Relaxed structures from a DFT study of Ga on Si's site at the I3 (T2) stacking fault on (0001) in Si (P63/mmc)

They can include metastable forms, forms that only their symmetry keeps from distorting, and reference structures, such as a clean host or a free molecule. Many lattices were held, and may come from another functional. Learned potentials proposed many of the starting structures, and made any amorphous part.

A periodic cell with the fault and a point defect at one site (1 Ga and 239 Si atoms, charge -1), relaxed in r2SCAN:
240
Lattice="11.487 -6.632 0 0 13.264 0 0 0 31.6319" pbc="T T T"
Si 5.744 -3.316 0.024
Si 9.573 -3.317 0.024
Si 0 -0.001 0.024
Si 3.829 -0.001 0.024
Si 7.658 -0.001 0.024
Si 1.915 3.315 0.024
Si 5.743 3.315 0.024
Si 9.572 3.316 0.024
Si 0.001 6.631 0.024
Si 3.829 6.631 0.024
Si 7.658 6.631 0.024
Si 1.915 9.948 0.024
Si 5.744 -3.316 2.393
Si 9.573 -3.317 2.392
Si 0 -0.001 2.393
Si 3.829 0 2.393
Si 7.658 -0.001 2.392
Si 1.915 3.315 2.392
Si 5.743 3.315 2.392
Si 9.573 3.316 2.392
Si 0 6.631 2.392
Si 3.829 6.631 2.392
Si 7.658 6.631 2.393
Si 1.915 9.948 2.392
Si 7.659 -4.422 3.192
Si 1.915 -1.105 3.194
Si 5.744 -1.105 3.194
Si 9.573 -1.106 3.192
Si 0.001 2.21 3.194
Si 3.829 2.21 3.194
Si 7.658 2.21 3.192
Si 1.915 5.526 3.194
Si 5.744 5.526 3.192
Si 9.573 5.526 3.194
Si 0.001 8.843 3.192
Si 3.829 8.843 3.192
Si 7.659 -4.421 5.56
Si 1.915 -1.105 5.563
Si 5.744 -1.105 5.563
Si 9.573 -1.106 5.56
Si 0.001 2.21 5.563
Si 3.829 2.211 5.563
Si 7.658 2.211 5.56
Si 1.915 5.526 5.563
Si 5.744 5.526 5.56
Si 9.573 5.527 5.563
Si 0.001 8.843 5.56
Si 3.829 8.843 5.56
Si 5.744 -3.317 6.36
Si 9.573 -3.317 6.364
Si 0 0 6.365
Si 3.829 0 6.365
Si 7.66 0 6.36
Si 1.915 3.316 6.365
Si 5.743 3.316 6.364
Si 9.572 3.314 6.36
Si -0.001 6.633 6.36
Si 3.83 6.633 6.36
Si 7.657 6.632 6.36
Si 1.915 9.948 6.364
Si 5.745 -3.318 8.728
Si 9.575 -3.317 8.733
Si 0 0 8.734
Si 3.83 0 8.734
Si 7.661 0 8.728
Si 1.915 3.317 8.734
Si 5.742 3.315 8.732
Si 9.572 3.314 8.728
Si -0.001 6.635 8.727
Si 3.831 6.635 8.728
Si 7.656 6.632 8.728
Si 1.915 9.951 8.733
Si 7.659 -4.422 9.531
Si 1.915 -1.104 9.538
Si 5.75 -1.108 9.522
Si 9.575 -1.105 9.531
Si 0.001 2.211 9.538
Si 3.829 2.211 9.538
Si 7.658 2.21 9.531
Si 1.915 5.533 9.522
Si 5.743 5.527 9.531
Si 9.568 5.524 9.523
Si 0.001 8.844 9.531
Si 3.83 8.844 9.531
Si 7.66 -4.423 11.903
Si 1.915 -1.098 11.91
Si 5.748 -1.107 11.888
Si 9.575 -1.106 11.903
Si 0.007 2.208 11.91
Si 3.823 2.207 11.91
Si 7.657 2.21 11.903
Si 1.915 5.531 11.888
Si 5.742 5.526 11.903
Si 9.57 5.525 11.889
Si 0 8.846 11.903
Si 3.83 8.845 11.903
Si 5.747 -3.315 12.694
Si 9.577 -3.318 12.698
Si 3.845 -0.008 12.701
Si 7.659 -0.003 12.694
Si 1.915 3.333 12.701
Si 5.74 3.314 12.698
Si 9.57 3.317 12.694
Si 0.003 6.634 12.694
Si 3.827 6.634 12.694
Si 7.658 6.629 12.694
Si 11.472 6.623 12.701
Si 1.915 9.953 12.698
Si 3.846 -0.008 15.04
Si 7.671 -0.002 15.048
Si 11.484 0.012 15.048
Si 1.916 3.335 15.04
Si 9.566 3.308 15.048
Si 3.834 6.644 15.048
Si 7.648 6.63 15.048
Si 11.472 6.624 15.04
Si 5.752 9.94 15.048
Si 9.584 -3.321 15.052
Si 5.735 3.311 15.052
Si 1.915 9.961 15.052
Si 3.848 -2.207 15.825
Si 7.665 -2.214 15.832
Ga 1.916 1.106 15.844
Si 5.751 1.089 15.825
Si 9.573 1.106 15.834
Si 0.012 4.436 15.824
Si 3.819 4.436 15.825
Si 7.652 4.418 15.832
Si 11.47 4.425 15.825
Si 1.915 7.746 15.831
Si 5.744 7.738 15.834
Si 9.567 7.721 15.825
Si 9.582 -5.531 18.201
Si 3.83 -2.2 18.201
Si 7.66 -2.211 18.206
Si 1.916 1.106 18.236
Si 5.736 1.101 18.202
Si 9.573 1.106 18.207
Si 0.01 4.417 18.201
Si 3.821 4.418 18.201
Si 7.658 4.421 18.206
Si 1.915 7.739 18.206
Si 5.744 7.738 18.208
Si 0.001 11.063 18.202
Si 5.741 -3.312 18.997
Si 9.577 -3.318 18.993
Si 0.01 0.005 19.018
Si 3.821 0.006 19.017
Si 7.654 0.002 18.997
Si 1.916 3.307 19.018
Si 5.74 3.315 18.993
Si 9.577 3.319 18.997
Si 0.002 6.627 18.997
Si 3.829 6.628 18.997
Si 7.664 6.634 18.997
Si 1.916 9.953 18.993
Si 5.745 -3.315 21.35
Si 9.575 -3.317 21.347
Si 7.658 -0.001 21.35
Si 5.742 3.315 21.346
Si 9.572 3.317 21.35
Si 0.002 6.633 21.35
Si 3.828 6.633 21.35
Si 7.658 6.63 21.35
Si 1.915 9.951 21.346
Si 3.839 -0.005 21.36
Si 1.915 3.328 21.361
Si 11.478 6.627 21.361
Si 7.659 -4.422 22.143
Si 1.915 -1.103 22.147
Si 9.574 -1.106 22.143
Si 0.002 2.211 22.147
Si 3.828 2.21 22.147
Si 7.657 2.21 22.143
Si 5.743 5.526 22.143
Si 0.001 8.845 22.143
Si 3.829 8.844 22.143
Si 5.749 -1.108 22.156
Si 1.915 5.533 22.156
Si 9.568 5.524 22.156
Si 7.659 -4.422 24.515
Si 1.915 -1.106 24.517
Si 5.748 -1.107 24.523
Si 9.574 -1.105 24.515
Si 0 2.211 24.517
Si 3.83 2.211 24.517
Si 7.658 2.21 24.515
Si 1.915 5.531 24.524
Si 5.743 5.527 24.515
Si 9.569 5.525 24.523
Si 0 8.844 24.515
Si 3.83 8.844 24.515
Si 9.573 -3.316 25.317
Si 0 0 25.317
Si 3.83 0 25.317
Si 7.661 0 25.319
Si 11.486 0.002 25.319
Si 1.915 3.317 25.317
Si 5.744 3.316 25.317
Si 9.572 3.314 25.319
Si 3.831 6.634 25.319
Si 7.656 6.632 25.319
Si 1.915 9.948 25.317
Si 5.745 9.946 25.319
Si 5.744 -3.317 27.687
Si 9.572 -3.316 27.685
Si 0 0 27.685
Si 3.829 0 27.685
Si 7.659 0 27.687
Si 1.915 3.316 27.685
Si 5.744 3.316 27.685
Si 9.573 3.315 27.687
Si -0.001 6.632 27.687
Si 3.83 6.632 27.687
Si 7.657 6.632 27.687
Si 1.915 9.947 27.685
Si 7.659 -4.421 28.488
Si 1.915 -1.106 28.486
Si 5.744 -1.106 28.486
Si 9.573 -1.106 28.487
Si 0 2.21 28.486
Si 3.83 2.21 28.486
Si 7.658 2.211 28.487
Si 1.915 5.527 28.486
Si 5.744 5.526 28.487
Si 9.573 5.526 28.486
Si 0.001 8.843 28.487
Si 3.829 8.843 28.487
Si 7.659 -4.422 30.856
Si 1.915 -1.106 30.854
Si 5.744 -1.106 30.855
Si 9.573 -1.106 30.856
Si 0.001 2.21 30.854
Si 3.829 2.21 30.854
Si 7.658 2.21 30.856
Si 1.915 5.526 30.855
Si 5.744 5.526 30.856
Si 9.573 5.526 30.854
Si 0 8.842 30.856
Si 3.829 8.842 30.856

A periodic cell with the fault and a point defect at one site (1 Ga and 239 Si atoms, charge -1), relaxed in r2SCAN:
240
Lattice="11.487 -6.632 0 0 13.264 0 0 0 31.6319" pbc="T T T"
Si 5.744 -3.316 0.023
Si 9.573 -3.316 0.024
Si 0 0 0.024
Si 3.829 0 0.024
Si 7.658 0 0.023
Si 1.915 3.316 0.024
Si 5.744 3.316 0.023
Si 9.573 3.316 0.024
Si 0 6.632 0.023
Si 3.829 6.632 0.023
Si 7.658 6.632 0.024
Si 1.915 9.948 0.024
Si 5.743 -3.316 2.391
Si 9.573 -3.316 2.393
Si 0 0 2.393
Si 3.829 0 2.393
Si 7.658 0 2.391
Si 1.914 3.316 2.393
Si 5.744 3.316 2.391
Si 9.572 3.316 2.393
Si 0 6.632 2.391
Si 3.829 6.632 2.391
Si 7.658 6.632 2.393
Si 1.915 9.948 2.393
Si 7.658 -4.421 3.191
Si 1.915 -1.105 3.194
Si 5.745 -1.106 3.192
Si 9.573 -1.104 3.192
Si 0 2.211 3.194
Si 3.83 2.211 3.191
Si 7.658 2.211 3.192
Si 1.915 5.528 3.192
Si 5.743 5.526 3.192
Si 9.573 5.527 3.194
Si 0.001 8.842 3.191
Si 3.83 8.843 3.192
Si 7.657 -4.42 5.559
Si 1.915 -1.105 5.563
Si 5.745 -1.106 5.561
Si 9.573 -1.104 5.561
Si 0 2.211 5.563
Si 3.831 2.212 5.559
Si 7.658 2.21 5.561
Si 1.915 5.528 5.561
Si 5.743 5.526 5.561
Si 9.573 5.527 5.563
Si 0 8.841 5.559
Si 3.83 8.842 5.561
Si 5.743 -3.316 6.364
Si 9.571 -3.315 6.359
Si 0 0 6.366
Si 3.831 0.001 6.359
Si 7.658 0 6.364
Si 1.917 3.317 6.359
Si 5.744 3.316 6.364
Si 9.573 3.314 6.359
Si 0 6.632 6.364
Si 3.829 6.632 6.364
Si 7.656 6.633 6.359
Si 1.915 9.946 6.359
Si 5.744 -3.316 8.733
Si 9.571 -3.314 8.726
Si 0 0 8.734
Si 3.832 0.001 8.726
Si 7.658 0 8.734
Si 1.916 3.318 8.726
Si 5.743 3.316 8.733
Si 9.572 3.314 8.726
Si 0 6.633 8.733
Si 3.829 6.632 8.734
Si 7.656 6.633 8.726
Si 1.915 9.946 8.726
Si 7.66 -4.422 9.532
Si 1.922 -1.109 9.522
Si 5.743 -1.105 9.532
Si 9.573 -1.106 9.533
Si 0 2.219 9.522
Si 3.828 2.21 9.532
Si 7.659 2.211 9.532
Si 1.915 5.526 9.532
Si 5.744 5.527 9.532
Si 9.565 5.523 9.522
Si 0.001 8.844 9.532
Si 3.829 8.843 9.533
Si 7.66 -4.422 11.905
Si 1.906 -1.1 11.887
Si 5.739 -1.102 11.905
Si 9.573 -1.111 11.905
Si 0 2.201 11.887
Si 3.827 2.21 11.905
Si 7.663 2.213 11.905
Si 1.915 5.521 11.905
Si 5.749 5.53 11.905
Si 9.581 5.532 11.887
Si 0 8.845 11.905
Si 3.824 8.846 11.905
Si 5.743 -3.316 12.696
Si 9.578 -3.322 12.7
Si 0 0 12.673
Si 3.821 -0.002 12.7
Si 7.658 0 12.694
Si 1.909 3.31 12.7
Si 5.744 3.316 12.696
Si 9.575 3.324 12.7
Si 0 6.631 12.696
Si 3.829 6.632 12.694
Si 7.666 6.63 12.7
Si 1.912 9.956 12.7
Si 5.738 -3.312 15.05
Ga 0 0 15.044
Si 7.658 0 15.045
Si 5.75 3.32 15.05
Si 0 6.625 15.05
Si 3.83 6.632 15.045
Si 9.557 -3.319 15.056
Si 3.835 0.016 15.056
Si 1.931 3.313 15.056
Si 9.583 3.303 15.056
Si 7.653 6.648 15.056
Si 1.904 9.936 15.056
Si 9.554 -5.516 15.846
Si 3.82 -2.205 15.832
Si 7.652 -2.201 15.832
Si 1.933 1.116 15.846
Si 5.755 1.107 15.832
Si 9.568 1.095 15.832
Si 0 4.41 15.832
Si 3.836 4.431 15.832
Si 7.668 4.427 15.832
Si 1.919 7.727 15.832
Si 5.732 7.738 15.832
Si 0 11.032 15.846
Si 9.563 -5.521 18.206
Si 3.826 -2.208 18.207
Si 7.658 -2.21 18.206
Si 1.925 1.111 18.206
Si 5.744 1.105 18.206
Si 9.572 1.105 18.206
Si 0 4.417 18.207
Si 3.829 4.422 18.206
Si 7.662 4.424 18.207
Si 1.915 7.737 18.206
Si 5.743 7.737 18.206
Si 0 11.042 18.206
Si 5.742 -3.315 18.998
Si 9.571 -3.317 19.006
Si 0 0 18.985
Si 3.83 0.002 19.006
Si 7.658 0 19.001
Si 1.917 3.315 19.006
Si 5.746 3.318 18.998
Si 9.575 3.315 19.006
Si 0 6.63 18.998
Si 3.829 6.632 19.001
Si 7.658 6.634 19.006
Si 1.913 9.947 19.006
Si 0 0 21.337
Si 5.744 -3.316 21.351
Si 9.573 -3.312 21.354
Si 3.832 -0.002 21.355
Si 7.658 0 21.353
Si 1.914 3.32 21.355
Si 5.743 3.316 21.351
Si 9.569 3.314 21.355
Si 0 6.633 21.351
Si 3.829 6.632 21.353
Si 7.655 6.63 21.355
Si 1.918 9.946 21.355
Si 7.659 -4.421 22.147
Si 1.913 -1.104 22.144
Si 5.745 -1.107 22.15
Si 9.573 -1.103 22.15
Si 0 2.209 22.144
Si 3.829 2.211 22.147
Si 7.656 2.21 22.15
Si 1.914 5.529 22.15
Si 5.742 5.525 22.15
Si 9.575 5.528 22.144
Si 0 8.843 22.147
Si 3.831 8.842 22.15
Si 7.658 -4.421 24.517
Si 1.915 -1.105 24.515
Si 5.745 -1.106 24.519
Si 9.573 -1.104 24.519
Si 0.001 2.21 24.515
Si 3.83 2.211 24.517
Si 7.657 2.21 24.519
Si 1.915 5.528 24.519
Si 5.743 5.526 24.519
Si 9.573 5.527 24.515
Si 0.001 8.843 24.517
Si 3.831 8.842 24.519
Si 5.744 -3.316 25.319
Si 9.573 -3.316 25.316
Si 0 0 25.316
Si 3.829 0 25.316
Si 7.658 0 25.32
Si 1.914 3.316 25.316
Si 5.743 3.316 25.319
Si 9.573 3.317 25.316
Si 0 6.633 25.319
Si 3.829 6.632 25.32
Si 7.659 6.632 25.316
Si 1.915 9.949 25.316
Si 5.744 -3.316 27.687
Si 9.573 -3.316 27.685
Si 0 0 27.685
Si 3.829 0 27.685
Si 7.658 0 27.687
Si 1.915 3.316 27.685
Si 5.743 3.316 27.687
Si 9.573 3.316 27.685
Si 0 6.632 27.687
Si 3.829 6.632 27.687
Si 7.659 6.632 27.685
Si 1.915 9.948 27.685
Si 7.659 -4.422 28.486
Si 1.915 -1.105 28.486
Si 5.744 -1.105 28.487
Si 9.573 -1.106 28.486
Si 0 2.211 28.486
Si 3.829 2.211 28.486
Si 7.659 2.211 28.486
Si 1.915 5.526 28.486
Si 5.744 5.527 28.486
Si 9.573 5.527 28.486
Si 0 8.844 28.486
Si 3.829 8.843 28.486
Si 7.659 -4.421 30.855
Si 1.915 -1.105 30.855
Si 5.744 -1.105 30.855
Si 9.573 -1.106 30.855
Si 0.001 2.211 30.855
Si 3.829 2.211 30.855
Si 7.659 2.211 30.855
Si 1.915 5.527 30.855
Si 5.744 5.527 30.855
Si 9.573 5.527 30.855
Si 0.001 8.843 30.855
Si 3.829 8.843 30.855

A periodic cell with the fault and a point defect at one site (1 Ga and 239 Si atoms, charge -1), relaxed in r2SCAN:
240
Lattice="11.487 -6.632 0 0 13.264 0 0 0 31.6319" pbc="T T T"
Si 5.743 -3.317 0.024
Si 9.573 -3.317 0.026
Si 0 -0.001 0.026
Si 3.829 -0.001 0.026
Si 7.658 -0.001 0.025
Si 1.914 3.315 0.026
Si 5.743 3.315 0.024
Si 9.572 3.316 0.026
Si 0 6.631 0.024
Si 3.829 6.631 0.025
Si 7.658 6.631 0.026
Si 1.914 9.948 0.026
Si 5.743 -3.317 2.392
Si 9.573 -3.317 2.395
Si 0 -0.001 2.395
Si 3.829 -0.001 2.394
Si 7.658 0 2.393
Si 1.914 3.315 2.395
Si 5.743 3.316 2.392
Si 9.572 3.316 2.395
Si 0 6.631 2.392
Si 3.829 6.631 2.393
Si 7.658 6.631 2.395
Si 1.915 9.948 2.394
Si 7.658 -4.421 3.193
Si 1.914 -1.106 3.197
Si 5.744 -1.106 3.194
Si 9.573 -1.105 3.193
Si 0 2.21 3.197
Si 3.83 2.21 3.193
Si 7.657 2.21 3.193
Si 1.914 5.527 3.193
Si 5.743 5.526 3.194
Si 9.573 5.527 3.197
Si 0 8.842 3.193
Si 3.83 8.842 3.194
Si 7.656 -4.421 5.561
Si 1.913 -1.104 5.567
Si 5.745 -1.106 5.562
Si 9.573 -1.105 5.562
Si 0 2.209 5.567
Si 3.831 2.211 5.561
Si 7.658 2.21 5.562
Si 1.915 5.527 5.562
Si 5.743 5.526 5.562
Si 9.574 5.528 5.567
Si 0 8.841 5.561
Si 3.83 8.842 5.562
Si 5.743 -3.316 6.365
Si 9.57 -3.315 6.36
Si 0 0 6.376
Si 3.831 0.001 6.361
Si 7.658 0 6.364
Si 1.917 3.317 6.361
Si 5.744 3.316 6.365
Si 9.573 3.313 6.36
Si 0 6.631 6.365
Si 3.829 6.632 6.363
Si 7.656 6.633 6.361
Si 1.914 9.945 6.361
Si 5.745 -3.317 8.735
Si 9.574 -3.315 8.727
Si 0 0 8.747
Si 3.829 -0.002 8.727
Si 7.658 0 8.733
Si 1.913 3.317 8.727
Si 5.742 3.315 8.735
Si 9.571 3.317 8.727
Si 0 6.634 8.735
Si 3.829 6.632 8.733
Si 7.658 6.63 8.727
Si 1.916 9.949 8.727
Si 7.661 -4.423 9.531
Si 1.924 -1.111 9.532
Si 5.744 -1.105 9.532
Si 9.572 -1.105 9.532
Si 0 2.223 9.532
Si 3.826 2.209 9.531
Si 7.659 2.21 9.532
Si 1.916 5.527 9.532
Si 5.743 5.527 9.532
Si 9.562 5.521 9.532
Si 0 8.846 9.531
Si 3.829 8.842 9.532
Si 7.668 -4.427 11.905
Si 1.932 -1.116 11.892
Si 5.755 -1.106 11.905
Si 9.567 -1.094 11.905
Si 0 2.232 11.891
Si 3.819 2.205 11.905
Si 7.651 2.202 11.905
Si 1.919 5.537 11.905
Si 5.732 5.526 11.905
Si 9.554 5.517 11.891
Si 3.836 8.833 11.905
Si 0 8.854 11.905
Si 5.75 -3.319 12.687
Si 9.583 -3.302 12.68
Ga 0 0 12.694
Si 3.834 -0.015 12.68
Si 7.657 0.001 12.691
Si 1.903 3.328 12.68
Si 5.736 3.313 12.687
Si 9.556 3.32 12.68
Si 0 6.639 12.687
Si 3.829 6.632 12.691
Si 7.652 6.616 12.681
Si 1.931 9.951 12.68
Si 5.744 -3.316 15.041
Si 9.575 -3.324 15.036
Si 3.821 0.003 15.036
Si 7.658 0 15.043
Si 1.913 3.308 15.037
Si 5.744 3.316 15.041
Si 9.579 3.321 15.036
Si 0.001 6.633 15.041
Si 3.829 6.632 15.043
Si 7.665 6.635 15.036
Si 1.908 9.955 15.036
Si 0.001 0.001 15.065
Si 3.827 -2.209 15.83
Si 7.663 -2.213 15.831
Si 5.739 1.103 15.832
Si 9.572 1.111 15.831
Si 0 4.419 15.83
Si 3.824 4.419 15.832
Si 7.661 4.423 15.83
Si 1.915 7.744 15.831
Si 5.748 7.735 15.832
Si 9.58 -5.532 15.85
Si 1.906 1.101 15.851
Si 0 11.064 15.85
Si 9.565 -5.521 18.216
Si 3.828 -2.21 18.204
Si 7.658 -2.21 18.205
Si 1.922 1.11 18.217
Si 5.743 1.105 18.205
Si 9.573 1.106 18.205
Si 0 4.42 18.205
Si 3.829 4.421 18.205
Si 7.66 4.422 18.205
Si 1.915 7.737 18.205
Si 5.744 7.738 18.205
Si 0 11.045 18.216
Si 5.743 -3.315 18.999
Si 9.571 -3.313 19.007
Si 0 0 18.998
Si 3.831 0 19.007
Si 7.658 0.001 19
Si 1.915 3.319 19.007
Si 5.745 3.317 19
Si 9.571 3.314 19.007
Si 0 6.632 18.999
Si 3.83 6.632 19
Si 7.656 6.632 19.006
Si 1.917 9.946 19.006
Si -0.001 0 21.349
Si 5.743 -3.316 21.351
Si 9.572 -3.313 21.356
Si 3.831 -0.002 21.356
Si 7.657 0 21.352
Si 1.913 3.319 21.356
Si 5.742 3.315 21.351
Si 9.569 3.315 21.356
Si 0 6.632 21.351
Si 3.829 6.632 21.352
Si 7.655 6.63 21.355
Si 1.917 9.947 21.355
Si 7.658 -4.421 22.148
Si 1.914 -1.105 22.148
Si -0.001 2.21 22.148
Si 3.828 2.21 22.148
Si 5.742 5.525 22.15
Si 9.572 5.527 22.148
Si 0 8.843 22.148
Si 3.831 8.842 22.15
Si 5.745 -1.106 22.15
Si 9.572 -1.103 22.15
Si 7.656 2.21 22.15
Si 1.914 5.529 22.15
Si 7.658 -4.422 24.518
Si 1.914 -1.106 24.518
Si 5.744 -1.106 24.52
Si 9.572 -1.105 24.52
Si 0 2.21 24.518
Si 3.829 2.21 24.518
Si 7.657 2.21 24.52
Si 1.914 5.527 24.52
Si 5.742 5.526 24.52
Si 9.572 5.526 24.518
Si 0 8.842 24.518
Si 3.83 8.842 24.52
Si 5.743 -3.317 25.32
Si 9.572 -3.316 25.319
Si -0.001 -0.001 25.319
Si 3.829 -0.001 25.319
Si 7.657 -0.001 25.32
Si 1.914 3.316 25.319
Si 5.742 3.315 25.32
Si 9.572 3.315 25.318
Si -0.001 6.632 25.32
Si 3.828 6.632 25.32
Si 7.657 6.631 25.318
Si 1.914 9.948 25.318
Si 5.743 -3.317 27.688
Si 9.572 -3.317 27.687
Si -0.001 -0.001 27.687
Si 3.828 -0.001 27.687
Si 7.658 -0.001 27.688
Si 1.914 3.315 27.687
Si 5.743 3.315 27.688
Si 9.572 3.315 27.687
Si 0 6.632 27.688
Si 3.828 6.631 27.688
Si 7.658 6.631 27.687
Si 1.914 9.947 27.687
Si 7.658 -4.422 28.488
Si 1.914 -1.106 28.488
Si 5.743 -1.106 28.488
Si 9.572 -1.106 28.488
Si 0 2.21 28.488
Si 3.828 2.21 28.488
Si 7.658 2.21 28.488
Si 1.914 5.526 28.488
Si 5.743 5.526 28.488
Si 9.572 5.526 28.488
Si 0 8.843 28.488
Si 3.828 8.842 28.488
Si 7.659 -4.422 30.857
Si 1.914 -1.106 30.857
Si 5.743 -1.106 30.856
Si 9.572 -1.106 30.856
Si 0 2.21 30.857
Si 3.829 2.21 30.857
Si 7.658 2.21 30.856
Si 1.914 5.526 30.856
Si 5.744 5.526 30.856
Si 9.573 5.526 30.857
Si 0 8.843 30.857
Si 3.829 8.842 30.856

A periodic cell with the fault and a point defect at one site (1 Ga and 239 Si atoms, charge -1), relaxed in r2SCAN:
240
Lattice="11.487 -6.632 0 0 13.264 0 0 0 31.6319" pbc="T T T"
Si 9.572 -3.316 0.024
Si 0 -0.001 0.023
Si 3.829 -0.001 0.025
Si 7.658 -0.001 0.023
Si 1.914 3.315 0.026
Si 5.743 3.315 0.025
Si 9.573 3.316 0.024
Si -0.001 6.632 0.024
Si 3.829 6.632 0.023
Si 7.659 6.632 0.024
Si 1.915 9.946 0.024
Si 5.743 9.947 0.024
Si 9.571 -3.316 2.393
Si 3.829 0 2.394
Si 7.659 -0.001 2.391
Si 1.914 3.316 2.394
Si 5.744 3.315 2.394
Si 9.574 3.316 2.393
Si -0.001 6.632 2.393
Si 3.829 6.633 2.391
Si 7.659 6.632 2.393
Si 11.486 6.631 2.391
Si 1.915 9.946 2.393
Si 5.744 9.946 2.393
Si 7.658 -4.422 3.196
Si 11.485 -4.423 3.191
Si 5.746 -1.107 3.191
Si 9.573 -1.106 3.196
Si 3.829 2.21 3.196
Si 7.66 2.209 3.191
Si 1.915 5.529 3.191
Si 5.744 5.529 3.191
Si 9.573 5.526 3.196
Si 0 8.842 3.196
Si 3.829 8.842 3.196
Si 1.913 12.157 3.191
Si 7.658 -4.422 5.566
Si 11.484 -4.421 5.558
Si 5.746 -1.107 5.558
Si 9.571 -1.105 5.566
Si 3.829 2.211 5.565
Si 7.661 2.21 5.558
Si 1.914 5.529 5.558
Si 5.744 5.529 5.558
Si 9.574 5.527 5.566
Si 0 8.843 5.566
Si 3.829 8.841 5.566
Si 1.913 12.157 5.558
Si 5.743 -3.316 6.365
Si 9.572 -3.316 6.365
Si 0.002 0.001 6.366
Si 3.829 -0.008 6.353
Si 7.656 0.001 6.367
Si 1.907 3.32 6.353
Si 5.751 3.319 6.353
Si 9.572 3.316 6.365
Si 0 6.632 6.365
Si 3.829 6.63 6.366
Si 7.658 6.631 6.365
Si 1.915 9.948 6.365
Si 5.743 -3.311 8.736
Si 9.576 -3.319 8.736
Si 0.003 0.003 8.738
Si 3.829 0.011 8.714
Si 7.654 0.002 8.738
Si 1.924 3.311 8.715
Si 5.734 3.31 8.714
Si 9.568 3.314 8.736
Si 0.004 6.63 8.736
Si 3.829 6.628 8.738
Si 7.654 6.629 8.736
Si 1.914 9.953 8.736
Si 7.657 -4.421 9.531
Si 1.923 -1.1 9.535
Si 5.735 -1.1 9.535
Si 9.572 -1.105 9.53
Si 0.009 2.216 9.535
Si 3.829 2.211 9.506
Si 7.649 2.216 9.535
Si 1.915 5.517 9.535
Si 5.744 5.517 9.535
Si 9.574 5.527 9.53
Si 0 8.843 9.531
Si 3.829 8.841 9.531
Si 7.659 -4.421 11.903
Si 11.481 -4.405 11.911
Si 5.732 -1.119 11.911
Si 9.566 -1.102 11.903
Ga 3.829 2.211 11.895
Si 7.664 2.228 11.911
Si 1.897 5.524 11.91
Si 5.762 5.524 11.91
Si 9.579 5.53 11.903
Si 0.001 8.842 11.903
Si 3.83 8.835 11.904
Si 1.926 12.144 11.91
Si 9.562 -3.314 12.688
Si 0.01 0.005 12.684
Si 3.829 -0.019 12.697
Si 7.649 0.005 12.684
Si 11.48 0.008 12.688
Si 1.898 3.325 12.697
Si 5.759 3.325 12.697
Si 9.584 3.318 12.688
Si 3.829 6.62 12.684
Si 7.666 6.64 12.688
Si 1.911 9.937 12.688
Si 5.747 9.937 12.688
Si 9.573 -3.313 15.042
Si 0.005 0.002 15.038
Si 3.83 -0.018 15.036
Si 7.655 0.002 15.038
Si 11.485 -0.002 15.042
Si 1.9 3.325 15.037
Si 5.761 3.324 15.036
Si 9.574 3.319 15.042
Si 3.83 6.627 15.038
Si 7.662 6.63 15.042
Si 1.918 9.946 15.042
Si 5.742 9.945 15.042
Si 9.575 -5.526 15.833
Si 7.656 -2.21 15.832
Si 11.484 -2.209 15.848
Si 1.922 1.108 15.826
Si 5.738 1.108 15.826
Si 9.572 1.106 15.832
Si 3.83 4.413 15.824
Si 7.663 4.423 15.848
Si 1.915 7.735 15.832
Si 5.745 7.734 15.832
Si 3.83 11.048 15.848
Si 0.003 11.054 15.832
Si 9.574 -5.527 18.206
Si 7.657 -2.211 18.206
Si 11.482 -2.208 18.216
Si 1.916 1.105 18.199
Si 5.744 1.105 18.199
Si 9.573 1.105 18.206
Si 3.83 4.42 18.198
Si 7.665 4.424 18.216
Si 1.915 7.735 18.206
Si 5.745 7.735 18.206
Si 3.83 11.046 18.215
Si 0.002 11.053 18.206
Si 9.571 -3.317 19.005
Si 0.003 0.001 18.999
Si 3.83 -0.001 18.998
Si 7.657 0 18.999
Si 1.916 3.316 18.998
Si 5.745 3.315 18.998
Si 9.577 3.315 19.005
Si 0 6.634 19.005
Si 3.83 6.629 18.999
Si 7.66 6.634 19.005
Si 1.914 9.945 19.005
Si 5.746 9.945 19.005
Si 3.829 0 21.349
Si 1.915 3.315 21.349
Si 5.743 3.315 21.349
Si 5.745 -3.318 21.354
Si 9.571 -3.318 21.355
Si 0 -0.001 21.351
Si 7.658 -0.001 21.35
Si 9.574 3.314 21.355
Si 0 6.633 21.355
Si 3.829 6.631 21.35
Si 7.658 6.633 21.355
Si 1.913 9.946 21.355
Si 1.915 -1.106 22.147
Si 5.744 -1.106 22.146
Si 9.572 -1.106 22.148
Si 0.001 2.21 22.147
Si 3.829 2.21 22.146
Si 7.658 2.21 22.146
Si 1.915 5.525 22.147
Si 5.744 5.525 22.147
Si 9.573 5.526 22.148
Si 3.829 8.841 22.148
Si 7.658 -4.422 22.153
Si 0.001 8.842 22.153
Si 7.658 -4.422 24.521
Si 1.915 -1.106 24.517
Si 5.744 -1.106 24.517
Si 9.573 -1.106 24.518
Si 0.001 2.21 24.517
Si 3.829 2.21 24.517
Si 7.658 2.21 24.517
Si 1.915 5.526 24.517
Si 5.744 5.526 24.517
Si 9.573 5.526 24.518
Si 0 8.842 24.521
Si 3.829 8.842 24.518
Si 5.743 -3.316 25.318
Si 9.573 -3.317 25.319
Si 0.001 -0.001 25.318
Si 3.829 -0.001 25.318
Si 7.658 -0.001 25.318
Si 1.915 3.315 25.318
Si 5.743 3.315 25.318
Si 9.572 3.315 25.318
Si 0 6.631 25.319
Si 3.829 6.631 25.318
Si 7.658 6.631 25.319
Si 1.915 9.948 25.319
Si 5.743 -3.316 27.686
Si 9.573 -3.317 27.686
Si 0 -0.001 27.686
Si 3.829 -0.001 27.686
Si 7.658 -0.001 27.686
Si 1.915 3.315 27.686
Si 5.743 3.315 27.686
Si 9.572 3.315 27.686
Si 0 6.631 27.686
Si 3.829 6.631 27.686
Si 7.658 6.631 27.687
Si 1.915 9.947 27.686
Si 7.658 -4.422 28.486
Si 1.915 -1.106 28.487
Si 5.743 -1.106 28.487
Si 9.573 -1.106 28.486
Si 0 2.21 28.487
Si 3.829 2.21 28.487
Si 7.658 2.21 28.487
Si 1.915 5.526 28.487
Si 5.744 5.526 28.487
Si 9.573 5.526 28.486
Si 0 8.842 28.486
Si 3.829 8.842 28.487
Si 7.658 -4.422 30.855
Si 1.915 -1.106 30.856
Si 5.743 -1.106 30.856
Si 9.573 -1.106 30.854
Si 0 2.21 30.856
Si 3.829 2.21 30.856
Si 7.658 2.211 30.856
Si 1.914 5.526 30.856
Si 5.744 5.526 30.856
Si 9.573 5.526 30.855
Si 0 8.842 30.855
Si 3.829 8.842 30.855
